Relaxed structures from a DFT study of Ta vacancy in Ta2Si (I4/mcm)

They can include metastable forms and reference structures, such as a clean host or a free molecule. Learned potentials proposed many of the starting structures, and made any amorphous part.

A periodic cell (Si32Ta63), relaxed in r2SCAN:
95
Lattice="0 12.332 0 -12.332 0 0 -6.166 6.166 10.1026" pbc="T T T"
Ta -10.257 0.995 -0.001
Ta -7.179 2.078 0
Ta -0.945 2.108 -0.001
Ta -11.314 4.098 -0.001
Ta -5.16 4.095 0
Ta -2.102 5.127 -0.001
Ta -8.243 5.159 -0.001
Ta -10.26 7.177 -0.001
Ta -4.078 7.175 -0.001
Ta -7.181 8.23 -0.001
Ta -1.016 8.253 -0.001
Ta -5.192 10.195 -0.001
Ta -11.335 10.264 -0.001
Ta -8.21 11.35 -0.001
Ta -2.192 11.442 -0.001
Si -3.094 2.996 1.229
Si -6.079 12.343 1.229
Si -9.242 3.079 1.263
Si -12.344 6.17 1.256
Si -6.162 6.159 1.263
Si -9.252 9.26 1.257
Si -3.091 9.271 1.258
Si -12.353 12.339 1.258
Ta -11.332 2.079 2.523
Ta -5.141 2.058 2.497
Ta -13.348 4.104 2.524
Ta -7.155 4.071 2.538
Ta -10.258 5.16 2.527
Ta -4.065 5.153 2.507
Ta -8.243 7.174 2.527
Ta -2.08 7.182 2.523
Ta -11.33 8.247 2.524
Ta -5.163 8.248 2.523
Ta -13.35 10.266 2.502
Ta -7.187 10.265 2.524
Ta -10.265 11.329 2.523
Ta -4.082 11.328 2.535
Ta -8.236 13.314 2.507
Ta -2.079 13.33 2.534
Si -9.25 3.072 3.782
Si -3.082 3.086 3.778
Si -12.335 6.172 3.79
Si -6.155 6.166 3.782
Si -9.255 9.252 3.79
Si -3.078 9.253 3.79
Si -12.336 12.326 3.79
Si -6.169 12.331 3.778
Ta -5.159 4.088 5.04
Ta -8.243 5.16 5.034
Ta -5.161 10.255 5.046
Ta -4.1 13.348 5.045
Ta -13.338 14.409 5.046
Ta -7.172 14.408 5.04
Ta -11.327 4.089 5.055
Ta -14.416 5.166 5.051
Ta -10.266 7.182 5.057
Ta -4.091 7.173 5.051
Ta -13.338 8.242 5.062
Ta -7.172 8.243 5.055
Ta -11.325 10.254 5.062
Ta -14.409 11.326 5.067
Ta -8.25 11.332 5.051
Ta -10.257 13.34 5.051
Si -12.335 6.165 6.323
Si -6.17 6.16 6.311
Si -15.416 9.238 6.32
Si -9.248 9.251 6.324
Si -12.321 12.332 6.32
Si -6.169 12.338 6.312
Si -15.421 15.418 6.312
Si -9.244 15.419 6.311
Ta -16.431 5.163 7.578
Ta -10.248 5.162 7.567
Ta -14.402 7.148 7.595
Ta -8.245 7.164 7.567
Ta -11.307 8.224 7.604
Ta -5.166 8.246 7.579
Ta -13.321 10.237 7.563
Ta -7.182 10.27 7.577
Ta -16.424 11.326 7.574
Ta -10.231 11.319 7.595
Ta -14.409 13.34 7.574
Ta -8.246 13.348 7.579
Ta -11.329 14.414 7.579
Ta -5.163 14.413 7.578
Ta -13.353 16.431 7.577
Ta -7.184 16.432 7.599
Si -6.187 6.173 8.844
Si -15.408 9.245 8.839
Si -12.328 12.324 8.839
Si -6.178 12.336 8.845
Si -15.418 15.426 8.845
Si -9.257 15.436 8.844
Si -12.245 6.177 8.872
Si -9.26 9.162 8.872
